Relaxed surfaces of TaGa3 (I4/mmm)

Miller indices refer to the conventional cell with roughly a = 3.8 Å, c = 8.7 Å. A slab's termination, or an adsorbate's site, needn't be the most stable one. Unless it was free, the lattice is the bulk crystal's, which may come from another functional.

A (112) slab with O added as an adsorbate (Ga24OTa8), relaxed in RPBE with the first 16 atoms held:
33
Lattice="5.1859 5.4597 0 -5.1859 5.4597 0 0 0 21.8631" pbc="T T F"
Ga 0.004 2.73 5.817
Ga 0.004 8.19 5.817
Ga -2.637 4.164 6.121
Ga 2.549 4.164 6.121
Ga -2.637 6.756 6.121
Ga 2.549 6.756 6.121
Ta -0.092 5.46 6.391
Ta 5.093 5.46 6.391
Ta -1.444 2.73 8.417
Ta -1.444 8.19 8.417
Ga 1.11 1.388 8.499
Ga 1.11 4.071 8.499
Ga 1.11 6.848 8.499
Ga 1.11 9.531 8.499
Ga -1.591 5.46 8.574
Ga 3.595 5.46 8.574
Ga -0.235 1.323 10.842
Ga 2.416 2.711 10.804
Ga 2.456 8.19 10.775
Ga -0.239 9.553 10.76
Ga -0.272 4.146 10.944
Ta -2.906 5.467 10.867
Ga -0.253 6.808 10.878
Ta 2.313 5.431 11.042
Ta 0.981 8.311 12.962
Ga 3.73 4.132 13.096
Ta 1.019 2.872 13.202
Ga 3.596 7.078 13.208
Ga -1.871 4.257 13.293
Ga -1.677 6.928 13.278
Ga -4.256 5.569 13.609
Ga 0.936 5.763 13.667
O 1.011 4.028 14.654

A (112) slab with O added as an adsorbate (Ga24OTa8), relaxed in RPBE with the first 16 atoms held:
33
Lattice="5.1859 5.4597 0 -5.1859 5.4597 0 0 0 21.8631" pbc="T T F"
Ga 0.004 2.73 5.817
Ga 0.004 8.19 5.817
Ga -2.637 4.164 6.121
Ga 2.549 4.164 6.121
Ga -2.637 6.756 6.121
Ga 2.549 6.756 6.121
Ta -0.092 5.46 6.391
Ta 5.093 5.46 6.391
Ta -1.444 2.73 8.417
Ta -1.444 8.19 8.417
Ga 1.11 1.388 8.499
Ga 1.11 4.071 8.499
Ga 1.11 6.848 8.499
Ga 1.11 9.531 8.499
Ga -1.591 5.46 8.574
Ga 3.595 5.46 8.574
Ga 2.333 2.73 10.834
Ga -0.255 6.833 10.813
Ga 2.463 8.19 10.781
Ga -0.255 9.546 10.813
Ga -0.267 1.323 10.856
Ga -0.267 4.137 10.856
Ta 2.306 5.434 10.961
Ta -2.879 5.485 10.961
Ta 0.947 8.19 12.939
Ga 3.55 4.031 13.169
Ga -1.636 6.889 13.169
Ga -1.752 4.037 13.257
Ga 3.434 6.883 13.257
Ta 0.958 2.73 13.505
Ga -4.431 5.389 13.473
Ga 0.755 5.53 13.473
O 1.007 2.73 15.254
